Relaxed point defects in ZrO2 (Pbcn)

Each is one defect in a periodic cell, named by the atoms that it adds and removes. Nearby atoms may have rearranged, and its site needn't be the most stable one. Unless it was free, the lattice is the bulk crystal's, which may come from another functional.

One O vacancy (O63Zr32), loosely relaxed in r2SCAN:
95
Lattice="0 -11.4391 0 9.9851 -5.7195 0 0 -5.7195 10.4602" pbc="T T T"
O 8.616 -14.871 0.37
O 3.862 -12.011 0.372
O 8.846 -12.01 0.377
O 3.629 -9.147 0.364
O 8.623 -9.15 0.374
O 3.882 -6.303 0.367
O 8.889 -6.288 0.411
O 3.623 -3.435 0.39
Zr 2.495 -13.203 1.312
Zr 7.473 -13.218 1.299
Zr 4.989 -10.351 1.302
Zr 9.976 -10.357 1.31
Zr 0.024 -10.29 1.314
Zr 2.493 -7.5 1.309
Zr 7.496 -7.493 1.309
Zr 4.991 -4.651 1.303
O 6.354 -14.88 2.23
O 6.115 -12.016 2.233
O 6.364 -9.155 2.234
O 1.127 -6.307 2.222
O 6.12 -6.302 2.245
O 1.352 -3.414 2.241
O 1.186 -11.926 2.263
O 8.875 -16.553 2.97
O 3.62 -13.712 2.993
O 8.611 -13.734 2.972
O 3.869 -10.854 2.986
O 8.862 -10.867 2.991
O 3.585 -8.015 2.993
O 8.625 -7.99 2.994
O 3.85 -5.151 2.983
Zr 7.48 -15.383 3.914
Zr 0.013 -12.494 3.909
Zr 4.992 -12.513 3.923
Zr 2.472 -9.686 3.902
Zr 7.498 -9.661 3.918
Zr 0.029 -6.847 3.894
Zr 4.979 -6.812 3.92
Zr 2.493 -3.933 3.917
O 6.109 -16.586 4.842
O 1.358 -13.72 4.848
O 6.36 -13.724 4.843
O 6.123 -10.86 4.845
O 6.361 -8 4.844
O 1.144 -5.16 4.839
O 1.122 -10.863 4.871
O 1.352 -8.033 4.887
O 8.857 -17.741 5.592
O 3.617 -14.879 5.608
O 8.606 -14.892 5.603
O 3.857 -12.017 5.606
O 8.876 -12.046 5.6
O 8.614 -9.176 5.614
O 3.634 -9.147 5.584
O 3.861 -6.304 5.605
Zr 7.494 -18.943 6.528
Zr 4.992 -16.084 6.53
Zr 9.982 -16.075 6.546
Zr 2.484 -13.223 6.534
Zr 7.497 -13.223 6.526
Zr 4.987 -10.358 6.528
Zr 2.495 -7.514 6.539
Zr 0.006 -4.673 6.52
O 6.119 -17.74 7.457
O 1.36 -14.884 7.468
O 6.353 -14.877 7.468
O 1.118 -12.028 7.477
O 6.127 -12.016 7.456
O 1.372 -9.17 7.482
O 6.36 -9.159 7.458
O 1.138 -6.302 7.483
O 8.609 -19.431 8.224
O 3.864 -16.576 8.219
O 8.853 -16.583 8.226
O 3.597 -13.706 8.237
O 8.622 -13.719 8.22
O 3.871 -10.853 8.223
O 8.862 -10.863 8.223
O 3.625 -8.005 8.229
Zr 4.993 -18.231 9.146
Zr 2.491 -15.383 9.149
Zr 5.003 -12.518 9.137
Zr 7.486 -9.655 9.137
Zr 9.977 -18.242 9.162
Zr 7.487 -15.372 9.15
Zr 9.983 -12.512 9.166
Zr 2.5 -9.66 9.165
O 6.352 -19.44 10.075
O 1.127 -16.574 10.102
O 6.121 -16.576 10.082
O 1.309 -13.773 10.147
O 6.369 -13.713 10.082
O 1.136 -10.876 10.092
O 6.133 -10.862 10.081
O 1.37 -7.996 10.092

One O vacancy (O63Zr32, charge -2), loosely relaxed in r2SCAN:
95
Lattice="0 -11.4391 0 9.9851 -5.7195 0 0 -5.7195 10.4602" pbc="T T T"
O 3.961 -8.784 0.046
O 8.59 -14.872 0.371
O 8.833 -12.009 0.387
O 3.775 -11.862 0.366
O 8.638 -9.14 0.381
O 8.938 -6.281 0.423
O 3.786 -6.195 0.405
O 3.648 -3.354 0.419
Zr 0.195 -10.159 1.243
Zr 2.481 -13.165 1.311
Zr 7.438 -13.213 1.296
Zr 2.461 -7.649 1.348
Zr 7.539 -7.463 1.296
Zr 4.969 -4.653 1.304
Zr 0.009 -4.642 1.309
Zr 4.83 -10.235 1.352
O 6.328 -14.854 2.238
O 6.085 -11.985 2.193
O 6.351 -9.139 2.23
O 6.136 -6.288 2.238
O 1.201 -6.193 2.201
O 1.326 -3.347 2.218
O 1.262 -11.807 2.298
O 8.945 -16.469 2.958
O 3.601 -13.688 2.984
O 8.532 -13.661 2.999
O 8.882 -10.846 2.987
O 3.628 -8.019 3.017
O 8.621 -7.958 3.013
O 3.888 -5.121 3.032
O 3.962 -10.838 3.127
Zr 2.384 -9.656 3.781
Zr 0.11 -6.906 3.811
Zr 9.982 -18.141 3.893
Zr 7.506 -15.368 3.896
Zr 5.016 -12.515 3.897
Zr 7.49 -9.679 3.904
Zr 5.012 -6.81 3.922
Zr 2.461 -3.938 3.881
O 6.133 -16.592 4.835
O 1.317 -13.729 4.794
O 6.372 -8.015 4.844
O 1.16 -5.188 4.818
O 6.347 -13.753 4.87
O 1.133 -10.883 4.918
O 6.186 -10.913 4.892
O 1.344 -8.072 4.952
O 8.843 -17.762 5.596
O 3.576 -14.919 5.578
O 8.591 -14.931 5.614
O 3.878 -12.087 5.615
O 8.905 -12.109 5.588
O 3.627 -9.219 5.615
O 8.607 -9.222 5.623
O 3.901 -6.347 5.624
Zr 7.49 -18.992 6.537
Zr 4.99 -16.079 6.494
Zr 2.431 -13.231 6.474
Zr 7.478 -13.206 6.537
Zr 4.966 -10.439 6.548
Zr 2.538 -7.589 6.542
Zr 0.005 -4.756 6.5
Zr 9.98 -16.07 6.571
O 6.115 -17.767 7.466
O 1.353 -14.938 7.465
O 6.346 -14.915 7.477
O 1.071 -12.076 7.48
O 6.07 -12.105 7.519
O 1.398 -9.22 7.531
O 6.364 -9.216 7.452
O 1.131 -6.372 7.455
O 3.537 -13.687 8.133
O 8.593 -19.451 8.24
O 3.864 -16.558 8.191
O 8.837 -16.606 8.246
O 8.644 -13.764 8.189
O 8.824 -10.907 8.204
O 3.853 -10.884 8.259
O 3.636 -7.995 8.283
Zr 2.524 -15.354 9.147
Zr 9.95 -18.258 9.172
Zr 4.988 -18.164 9.167
Zr 7.469 -15.369 9.175
Zr 9.98 -12.534 9.159
Zr 2.536 -9.676 9.212
Zr 7.469 -9.698 9.156
Zr 4.885 -12.632 9.261
O 1.122 -16.597 9.987
O 6.488 -13.638 10.041
O 6.33 -19.423 10.057
O 6.068 -16.517 10.102
O 1.109 -10.879 10.057
O 6.103 -10.872 10.101
O 1.372 -7.998 10.111
O 1.211 -13.875 10.223

One O vacancy (O63Zr32, charge -4), loosely relaxed in r2SCAN:
95
Lattice="0 -11.4391 0 9.9851 -5.7195 0 0 -5.7195 10.4602" pbc="T T T"
O 3.936 -8.826 0.037
O 8.82 -6.238 0.31
O 8.613 -14.821 0.409
O 8.807 -11.975 0.413
O 3.799 -11.879 0.364
O 8.653 -9.102 0.389
O 3.816 -6.208 0.394
O 3.668 -3.403 0.384
Zr 2.522 -13.235 1.273
Zr 7.434 -13.216 1.303
Zr 2.443 -7.638 1.339
Zr 7.574 -7.432 1.347
Zr 4.962 -4.684 1.311
Zr 0.006 -4.617 1.323
Zr 0.212 -10.248 1.383
Zr 4.793 -10.224 1.383
O 1.037 -12.153 2
O 1.163 -6.213 2.134
O 6.304 -14.85 2.232
O 6.069 -11.976 2.196
O 6.363 -9.151 2.221
O 6.103 -6.308 2.245
O 1.419 -3.455 2.182
O 8.733 -16.562 2.918
O 3.711 -8.062 2.943
O 3.633 -13.7 2.988
O 8.519 -13.671 3.014
O 8.884 -10.847 2.994
O 8.644 -7.954 3.026
O 3.872 -5.14 3.043
O 3.869 -10.86 3.107
Zr 2.266 -9.569 3.728
Zr 0.13 -6.918 3.77
Zr 7.452 -15.35 3.907
Zr 4.997 -12.469 3.902
Zr 0.08 -12.207 3.876
Zr 7.527 -9.629 3.888
Zr 4.989 -6.826 3.932
Zr 2.477 -3.909 3.906
O 6.105 -16.58 4.84
O 1.36 -13.689 4.752
O 1.165 -5.19 4.782
O 6.337 -13.726 4.877
O 6.184 -10.871 4.866
O 6.38 -7.996 4.855
O 1.343 -8.064 4.967
O 1.217 -10.926 5.068
O 3.591 -14.903 5.6
O 8.583 -14.95 5.62
O 3.912 -12.084 5.644
O 8.915 -12.126 5.585
O 8.611 -9.233 5.643
O 3.884 -6.336 5.626
O 8.849 -17.761 5.664
O 3.678 -9.187 5.722
Zr 4.988 -16.073 6.513
Zr 2.411 -13.185 6.459
Zr 7.5 -13.213 6.544
Zr 0.018 -4.777 6.477
Zr 7.512 -19.005 6.552
Zr 9.957 -16.098 6.613
Zr 5.004 -10.425 6.557
Zr 2.564 -7.617 6.557
O 1.364 -14.938 7.411
O 1.139 -6.37 7.447
O 6.115 -17.773 7.459
O 6.351 -14.916 7.49
O 1.068 -12.082 7.542
O 6.099 -12.118 7.526
O 1.401 -9.226 7.525
O 6.401 -9.233 7.494
O 3.548 -13.681 8.11
O 3.864 -16.558 8.193
O 8.657 -13.753 8.197
O 8.836 -10.897 8.171
O 8.607 -19.453 8.264
O 8.82 -16.594 8.294
O 3.869 -10.896 8.259
O 3.64 -7.982 8.317
Zr 2.5 -15.342 9.124
Zr 5.006 -18.154 9.175
Zr 9.93 -18.248 9.217
Zr 7.463 -15.335 9.212
Zr 4.894 -12.642 9.25
Zr 2.526 -9.7 9.189
Zr 7.533 -9.717 9.217
Zr 0.014 -6.786 9.177
O 1.123 -16.566 9.975
O 6.346 -19.41 10.06
O 6.066 -16.5 10.107
O 1.282 -13.806 10.139
O 6.48 -13.632 10.073
O 1.09 -10.853 10.061
O 6.102 -10.857 10.102
O 1.39 -8.024 10.05

One O vacancy (O63Zr32, charge -3, atomic moments summing to 0.7 μB), loosely relaxed in r2SCAN:
95
Lattice="0 -11.4391 0 9.9851 -5.7195 0 0 -5.7195 10.4602" pbc="T T T"
O 3.946 -8.799 0.043
O 8.595 -14.851 0.396
O 8.831 -11.995 0.391
O 3.775 -11.851 0.365
O 8.644 -9.127 0.369
O 8.903 -6.283 0.401
O 3.819 -6.18 0.398
O 3.658 -3.359 0.416
Zr 2.497 -13.174 1.31
Zr 7.439 -13.206 1.3
Zr 0.177 -10.203 1.321
Zr 2.443 -7.624 1.341
Zr 7.542 -7.464 1.309
Zr 4.974 -4.661 1.303
Zr 0.007 -4.622 1.306
Zr 4.814 -10.21 1.375
O 6.328 -14.848 2.234
O 6.076 -11.978 2.194
O 1.176 -11.947 2.243
O 6.379 -9.156 2.222
O 6.145 -6.285 2.244
O 1.197 -6.168 2.171
O 1.354 -3.378 2.211
O 3.753 -8.055 2.928
O 8.875 -16.523 2.983
O 3.609 -13.698 2.991
O 8.533 -13.664 3.003
O 8.883 -10.847 2.98
O 8.628 -7.981 3.016
O 3.89 -5.131 3.034
O 3.904 -10.847 3.094
Zr 2.305 -9.556 3.682
Zr 0.129 -6.899 3.779
Zr 9.979 -18.147 3.918
Zr 7.486 -15.358 3.902
Zr 4.992 -12.483 3.895
Zr 7.502 -9.679 3.906
Zr 5.015 -6.816 3.921
Zr 2.469 -3.943 3.88
O 6.131 -16.585 4.843
O 1.324 -13.743 4.797
O 6.385 -8.013 4.845
O 1.165 -5.192 4.806
O 6.338 -13.732 4.864
O 1.096 -10.891 4.904
O 6.172 -10.896 4.882
O 1.343 -8.065 4.95
O 8.839 -17.785 5.633
O 3.581 -14.924 5.58
O 8.582 -14.934 5.62
O 3.883 -12.091 5.632
O 8.905 -12.111 5.587
O 8.612 -9.232 5.632
O 3.897 -6.349 5.619
O 3.643 -9.204 5.684
Zr 4.986 -16.082 6.503
Zr 2.436 -13.237 6.478
Zr 7.479 -13.206 6.535
Zr 0.005 -10.362 6.55
Zr 2.554 -7.611 6.544
Zr 0.014 -4.773 6.497
Zr 7.484 -19.006 6.555
Zr 4.963 -10.434 6.554
O 6.11 -17.77 7.469
O 1.362 -14.95 7.451
O 6.345 -14.917 7.476
O 1.079 -12.078 7.48
O 6.076 -12.111 7.522
O 1.396 -9.223 7.531
O 6.376 -9.226 7.471
O 1.13 -6.379 7.455
O 3.55 -13.695 8.125
O 3.86 -16.558 8.192
O 8.836 -16.597 8.247
O 8.638 -13.747 8.196
O 8.832 -10.899 8.203
O 8.601 -19.45 8.253
O 3.855 -10.885 8.269
O 3.634 -7.981 8.308
Zr 9.949 -18.236 9.174
Zr 4.991 -18.149 9.182
Zr 2.513 -15.355 9.158
Zr 7.472 -15.362 9.173
Zr 2.537 -9.671 9.209
Zr 7.497 -9.696 9.184
Zr -0.001 -6.805 9.171
Zr 4.887 -12.634 9.26
O 1.119 -16.587 10.003
O 1.101 -10.854 10.049
O 6.337 -19.411 10.06
O 6.068 -16.503 10.104
O 6.483 -13.638 10.052
O 6.115 -10.864 10.101
O 1.377 -7.998 10.108
O 1.254 -13.824 10.163

One O vacancy (O63Zr32, charge -1, atomic moments summing to 0.7 μB), loosely relaxed in r2SCAN:
95
Lattice="0 -11.4391 0 9.9851 -5.7195 0 0 -5.7195 10.4602" pbc="T T T"
O 3.694 -9.129 0.29
O 8.607 -14.866 0.366
O 3.867 -12.004 0.366
O 8.84 -12.005 0.385
O 8.625 -9.135 0.368
O 3.866 -6.313 0.382
O 8.902 -6.274 0.416
O 3.616 -3.431 0.415
Zr 2.493 -13.172 1.313
Zr 7.458 -13.225 1.286
Zr 4.984 -10.342 1.309
Zr 9.982 -10.346 1.316
Zr 0.102 -10.207 1.319
Zr 2.451 -7.58 1.327
Zr 7.512 -7.473 1.3
Zr 4.972 -4.674 1.303
O 6.339 -14.885 2.216
O 6.113 -12.012 2.222
O 6.367 -9.149 2.232
O 6.123 -6.305 2.249
O 1.159 -6.231 2.198
O 1.334 -3.368 2.239
O 1.223 -11.858 2.292
O 8.899 -16.52 2.982
O 3.61 -13.696 2.993
O 8.556 -13.701 2.979
O 8.872 -10.855 2.99
O 3.891 -10.843 2.997
O 3.573 -7.996 3.015
O 8.623 -7.973 2.997
O 3.866 -5.134 3.012
Zr 2.395 -9.646 3.832
Zr 0.076 -6.893 3.835
Zr 7.478 -15.376 3.897
Zr 0.007 -12.462 3.906
Zr 4.986 -12.495 3.913
Zr 7.504 -9.663 3.914
Zr 4.983 -6.819 3.926
Zr 2.48 -3.926 3.902
O 6.113 -16.586 4.835
O 1.346 -13.717 4.835
O 6.347 -13.724 4.843
O 6.368 -8.004 4.846
O 1.162 -5.178 4.825
O 1.123 -10.874 4.899
O 6.137 -10.865 4.853
O 1.329 -8.047 4.96
O 8.858 -17.751 5.599
O 3.602 -14.891 5.601
O 8.585 -14.911 5.609
O 8.896 -12.077 5.588
O 3.868 -12.038 5.618
O 3.626 -9.167 5.584
O 8.617 -9.196 5.617
O 3.88 -6.32 5.62
Zr 7.498 -18.96 6.53
Zr 4.995 -16.081 6.512
Zr 2.463 -13.223 6.52
Zr 7.495 -13.214 6.515
Zr 4.969 -10.362 6.521
Zr 2.514 -7.541 6.545
Zr 0.014 -4.715 6.498
Zr 9.983 -16.064 6.551
O 6.127 -17.744 7.449
O 1.357 -14.901 7.449
O 6.346 -14.88 7.469
O 1.105 -12.04 7.484
O 6.121 -12.029 7.469
O 1.375 -9.183 7.511
O 6.362 -9.174 7.456
O 1.149 -6.315 7.488
O 8.601 -19.432 8.232
O 3.872 -16.576 8.206
O 8.847 -16.583 8.23
O 3.576 -13.698 8.22
O 8.627 -13.718 8.21
O 3.868 -10.855 8.233
O 8.864 -10.87 8.217
O 3.637 -8.014 8.25
Zr 5 -18.22 9.138
Zr 2.493 -15.392 9.13
Zr 7.486 -15.359 9.148
Zr 7.488 -9.671 9.142
Zr 9.965 -18.241 9.169
Zr 4.977 -12.53 9.155
Zr 2.507 -9.663 9.187
Zr 0 -6.79 9.175
O 6.345 -19.444 10.059
O 1.158 -16.597 10.087
O 6.131 -16.574 10.081
O 6.383 -13.698 10.076
O 1.119 -10.87 10.078
O 6.126 -10.868 10.083
O 1.372 -7.994 10.104
O 1.256 -13.818 10.162

One O vacancy (O127Zr64, charge +2), relaxed in r2SCAN:
191
Lattice="-9.9851 0 -10.4602 -9.9851 0 10.4602 -9.9851 11.4391 0" pbc="T T T"
Zr -10.176 0.86 -9.299
Zr -14.983 6.812 -9.155
Zr -17.477 9.691 -9.157
Zr -12.474 3.935 -9.14
O -13.593 2.277 -8.226
O -13.839 5.147 -8.226
O -18.628 8.061 -8.21
O -18.804 11.001 -8.22
O -11.129 0.564 -7.501
O -11.274 3.39 -7.498
O -16.107 6.314 -7.467
O -16.352 9.176 -7.488
Zr -12.486 1.781 -6.534
Zr -14.977 4.656 -6.539
Zr -17.485 7.517 -6.548
Zr -19.959 10.379 -6.537
O -8.562 3.372 -5.652
O -13.838 0.576 -5.596
O -8.87 0.609 -5.622
O -13.589 3.445 -5.629
O -18.834 6.306 -5.596
O -13.847 6.305 -5.623
O -13.628 9.146 -5.604
O -18.603 9.181 -5.605
O -11.339 2.292 -4.867
O -16.33 8.059 -4.886
O -21.089 10.868 -4.87
O -16.196 10.981 -4.93
O -16.348 2.289 -4.827
O -11.106 5.148 -4.837
O -16.099 5.151 -4.846
O -21.328 8.001 -4.828
Zr -14.975 6.839 -3.955
Zr -4.912 1.007 -3.859
Zr -14.978 1.076 -3.911
Zr -9.998 1.084 -3.907
Zr -17.462 3.945 -3.905
Zr -12.464 3.928 -3.932
Zr -7.504 3.994 -3.89
Zr -19.955 6.792 -3.899
Zr -9.991 6.816 -3.915
Zr -12.477 9.646 -3.948
Zr -22.462 9.667 -3.915
Zr -17.475 9.676 -3.922
O -13.627 2.309 -2.98
O -8.595 2.287 -3.026
O -18.827 5.146 -2.961
O -13.812 5.174 -3.025
O -8.862 5.165 -2.976
O -23.585 7.997 -2.999
O -18.586 8.011 -2.991
O -13.606 8.009 -2.994
O -13.847 10.836 -2.97
O -23.836 10.866 -2.982
O -18.845 10.871 -2.998
O -18.624 2.31 -2.923
O -16.077 6.312 -2.27
O -11.349 9.141 -2.261
O -16.337 9.16 -2.257
O -16.106 0.602 -2.215
O -11.126 0.574 -2.245
O -6.119 0.563 -2.226
O -11.343 3.43 -2.241
O -16.366 3.455 -2.179
O -6.388 3.477 -2.223
O -21.074 6.287 -2.209
O -11.111 6.296 -2.238
O -21.333 9.157 -2.234
Zr -14.91 4.652 -1.383
Zr -17.474 1.784 -1.271
Zr -12.483 1.784 -1.301
Zr -7.487 1.792 -1.313
Zr -19.96 4.605 -1.293
Zr -9.995 4.646 -1.286
Zr -22.457 7.501 -1.306
Zr -17.459 7.482 -1.314
Zr -12.477 7.499 -1.319
Zr -14.997 10.34 -1.266
Zr -24.963 10.358 -1.3
Zr -19.961 10.356 -1.302
O -18.847 0.535 -0.392
O -13.853 0.584 -0.371
O -8.854 0.584 -0.386
O -3.869 0.579 -0.381
O -13.628 3.429 -0.364
O -8.624 3.434 -0.372
O -3.615 3.447 -0.374
O -23.844 6.311 -0.383
O -13.818 6.283 -0.374
O -8.856 6.303 -0.366
O -18.596 9.138 -0.381
O -23.585 9.163 -0.375
O -8.627 9.162 -0.364
O -18.776 6.232 -0.333
O -13.632 9.123 -0.349
O -18.647 3.391 -0.214
O -16.072 5.215 0.284
O -11.15 10.811 0.322
O -21.344 2.271 0.355
O -11.364 2.282 0.386
O -6.355 2.286 0.373
O -21.099 5.129 0.368
O -11.116 5.144 0.387
O -6.127 5.159 0.375
O -26.331 8.031 0.375
O -21.325 7.989 0.389
O -16.319 8.015 0.352
O -11.359 7.995 0.376
O -26.101 10.886 0.371
O -21.092 10.861 0.373
O -16.112 10.858 0.399
O -16.422 2.297 0.473
Zr -17.358 4.104 1.238
Zr -14.974 1.088 1.304
Zr -9.978 1.081 1.306
Zr -4.995 1.081 1.31
Zr -12.485 3.941 1.315
Zr -7.489 3.944 1.308
Zr -19.975 6.759 1.304
Zr -14.953 6.816 1.291
Zr -9.982 6.811 1.314
Zr -17.481 9.633 1.315
Zr -12.524 9.581 1.346
Zr -22.457 9.661 1.31
O -18.869 5.019 2.242
O -13.901 5.113 2.22
O -8.845 5.162 2.249
O -23.594 8.011 2.237
O -18.588 7.95 2.229
O -18.841 10.849 2.238
O -13.846 10.849 2.237
O -23.84 10.868 2.241
O -13.639 2.296 2.263
O -8.619 2.291 2.25
O -13.595 7.985 2.267
O -16.179 6.209 2.894
O -16.102 0.584 2.982
O -11.117 0.579 2.987
O -6.112 0.581 3.005
O -16.504 3.35 2.991
O -11.356 3.441 2.997
O -6.359 3.445 2.995
O -21.086 6.268 2.999
O -11.118 6.293 2.99
O -16.324 9.121 2.987
O -21.335 9.159 2.998
O -11.334 9.153 3.001
Zr -12.481 1.782 3.921
Zr -7.483 1.792 3.93
Zr -15.018 4.605 3.901
Zr -9.976 4.644 3.923
Zr -22.459 7.493 3.901
Zr -17.466 7.472 3.916
Zr -24.962 10.355 3.909
Zr -19.968 10.368 3.931
Zr -14.973 10.356 3.926
Zr -19.962 4.625 3.962
Zr -12.455 7.48 3.971
Zr -17.273 1.693 4.202
O -13.625 3.446 4.84
O -13.88 6.269 4.812
O -18.599 9.136 4.838
O -13.833 0.555 4.871
O -8.859 0.592 4.855
O -8.626 3.437 4.889
O -18.826 6.27 4.873
O -13.599 9.151 4.859
O -11.364 2.292 5.608
O -16.128 5.147 5.57
O -11.122 5.164 5.6
O -21.34 8.005 5.595
O -16.339 7.994 5.595
O -21.091 10.871 5.62
O -16.099 10.864 5.608
O -16.228 2.334 5.71
Zr -9.983 1.112 6.536
Zr -12.485 3.955 6.52
Zr -14.966 6.79 6.53
Zr -17.451 9.635 6.512
O -18.818 10.873 7.428
O -13.611 2.298 7.47
O -13.855 5.145 7.459
O -18.631 8.037 7.498
O -11.097 0.577 8.229
O -11.353 3.441 8.211
O -16.12 6.298 8.197
O -16.346 9.162 8.218
Zr -19.918 10.312 9.04
Zr -12.495 1.789 9.133
Zr -14.972 4.654 9.162
Zr -17.468 7.501 9.16

One O vacancy (O127Zr64, charge +1, atomic moments summing to 0.4 μB), loosely relaxed in r2SCAN:
191
Lattice="-9.9851 0 -10.4602 -9.9851 0 10.4602 -9.9851 11.4391 0" pbc="T T T"
Zr -10.057 1.027 -9.206
Zr -12.491 3.935 -9.153
Zr -14.981 6.803 -9.153
Zr -17.475 9.675 -9.151
O -13.609 2.279 -8.225
O -13.848 5.142 -8.222
O -18.621 8.036 -8.213
O -18.806 10.944 -8.207
O -11.11 0.579 -7.487
O -11.313 3.401 -7.5
O -16.111 6.303 -7.469
O -16.349 9.164 -7.476
Zr -12.49 1.777 -6.541
Zr -14.981 4.648 -6.536
Zr -17.482 7.508 -6.541
Zr -19.961 10.366 -6.538
O -13.847 0.574 -5.602
O -8.867 0.587 -5.606
O -13.598 3.44 -5.623
O -8.606 3.405 -5.633
O -18.839 6.299 -5.6
O -13.849 6.3 -5.614
O -13.616 9.147 -5.601
O -18.605 9.165 -5.604
O -11.35 2.282 -4.864
O -16.344 8.015 -4.867
O -21.099 10.86 -4.866
O -16.133 10.885 -4.878
O -16.347 2.282 -4.838
O -16.102 5.141 -4.846
O -11.114 5.142 -4.849
O -21.336 7.995 -4.842
Zr -4.969 1.044 -3.903
Zr -14.978 1.07 -3.917
Zr -9.998 1.074 -3.912
Zr -17.47 3.938 -3.913
Zr -12.473 3.93 -3.93
Zr -7.505 3.952 -3.918
Zr -19.966 6.79 -3.911
Zr -14.974 6.817 -3.937
Zr -9.985 6.801 -3.924
Zr -22.464 9.656 -3.92
Zr -17.475 9.656 -3.92
Zr -12.48 9.652 -3.927
O -18.616 2.294 -2.953
O -13.621 2.293 -2.986
O -8.613 2.278 -3.007
O -18.837 5.137 -2.974
O -8.861 5.143 -2.99
O -13.83 5.155 -3.01
O -23.592 7.992 -2.995
O -18.596 7.996 -2.987
O -13.608 8.006 -2.987
O -23.834 10.858 -2.988
O -18.847 10.858 -2.993
O -13.849 10.856 -2.982
O -16.09 6.303 -2.253
O -16.107 0.585 -2.227
O -11.124 0.57 -2.239
O -6.124 0.568 -2.234
O -16.362 3.449 -2.201
O -11.348 3.433 -2.241
O -6.371 3.445 -2.247
O -21.089 6.285 -2.223
O -11.11 6.301 -2.24
O -21.336 9.149 -2.238
O -16.342 9.151 -2.243
O -11.351 9.158 -2.24
Zr -17.472 1.777 -1.292
Zr -12.482 1.783 -1.304
Zr -7.492 1.783 -1.311
Zr -19.969 4.613 -1.302
Zr -14.938 4.649 -1.348
Zr -9.991 4.647 -1.3
Zr -22.465 7.495 -1.307
Zr -17.466 7.484 -1.307
Zr -12.474 7.503 -1.31
Zr -14.986 10.348 -1.292
Zr -24.96 10.355 -1.307
Zr -19.968 10.351 -1.304
O -18.839 0.56 -0.367
O -13.85 0.579 -0.376
O -8.856 0.574 -0.38
O -3.863 0.571 -0.373
O -13.616 3.435 -0.371
O -8.622 3.437 -0.377
O -3.631 3.438 -0.379
O -18.805 6.248 -0.354
O -23.84 6.297 -0.378
O -13.833 6.296 -0.375
O -8.857 6.301 -0.373
O -18.603 9.138 -0.378
O -23.591 9.154 -0.375
O -13.611 9.15 -0.363
O -8.62 9.161 -0.368
O -18.65 3.385 -0.277
O -16.087 5.173 0.334
O -21.351 2.275 0.361
O -16.377 2.288 0.419
O -11.356 2.281 0.382
O -6.359 2.283 0.371
O -21.106 5.13 0.368
O -11.118 5.147 0.38
O -6.129 5.148 0.374
O -26.33 8.015 0.378
O -21.331 7.989 0.38
O -16.333 8.001 0.366
O -11.348 8.012 0.376
O -26.093 10.871 0.373
O -21.096 10.856 0.376
O -16.111 10.854 0.386
O -11.096 10.866 0.39
Zr -14.969 1.079 1.304
Zr -9.983 1.072 1.308
Zr -4.998 1.075 1.309
Zr -12.482 3.939 1.312
Zr -7.49 3.938 1.309
Zr -17.412 4.026 1.261
Zr -19.974 6.773 1.302
Zr -14.961 6.813 1.304
Zr -9.984 6.806 1.31
Zr -17.478 9.638 1.309
Zr -12.494 9.637 1.326
Zr -22.461 9.653 1.309
O -8.621 2.283 2.245
O -18.864 5.066 2.233
O -13.873 5.129 2.228
O -8.851 5.154 2.244
O -23.596 8.003 2.241
O -18.596 7.966 2.232
O -13.599 8 2.249
O -18.841 10.849 2.24
O -23.833 10.861 2.239
O -13.845 10.86 2.245
O -13.626 2.29 2.251
O -16.138 6.258 2.948
O -16.101 0.577 2.985
O -11.116 0.576 2.992
O -6.121 0.575 2.998
O -16.431 3.408 2.983
O -11.355 3.44 2.996
O -6.362 3.438 2.994
O -21.097 6.28 2.99
O -11.116 6.297 2.99
O -16.335 9.137 2.988
O -21.336 9.154 2.996
O -11.344 9.161 2.996
Zr -12.483 1.78 3.923
Zr -7.488 1.783 3.928
Zr -19.975 4.628 3.933
Zr -14.998 4.622 3.909
Zr -9.981 4.642 3.925
Zr -22.461 7.495 3.918
Zr -17.471 7.487 3.92
Zr -12.471 7.495 3.942
Zr -24.957 10.349 3.92
Zr -19.971 10.363 3.928
Zr -14.978 10.354 3.925
Zr -17.407 1.737 4.013
O -13.623 3.438 4.847
O -13.865 6.282 4.831
O -18.603 9.145 4.848
O -13.844 0.565 4.858
O -8.856 0.58 4.862
O -8.623 3.435 4.871
O -18.836 6.279 4.855
O -13.607 9.15 4.858
O -16.318 2.284 5.617
O -11.361 2.281 5.609
O -16.118 5.135 5.588
O -11.118 5.147 5.604
O -21.337 8.002 5.605
O -16.344 7.995 5.602
O -21.096 10.864 5.617
O -16.105 10.857 5.608
Zr -9.987 1.09 6.542
Zr -12.486 3.942 6.526
Zr -14.974 6.79 6.533
Zr -17.47 9.647 6.531
O -13.619 2.286 7.463
O -13.853 5.14 7.464
O -18.61 8.007 7.477
O -18.834 10.865 7.464
O -11.109 0.579 8.234
O -11.36 3.436 8.215
O -16.113 6.298 8.212
O -16.346 9.159 8.221
Zr -12.502 1.784 9.134
Zr -19.95 10.346 9.119
Zr -14.985 4.644 9.152
Zr -17.471 7.503 9.156
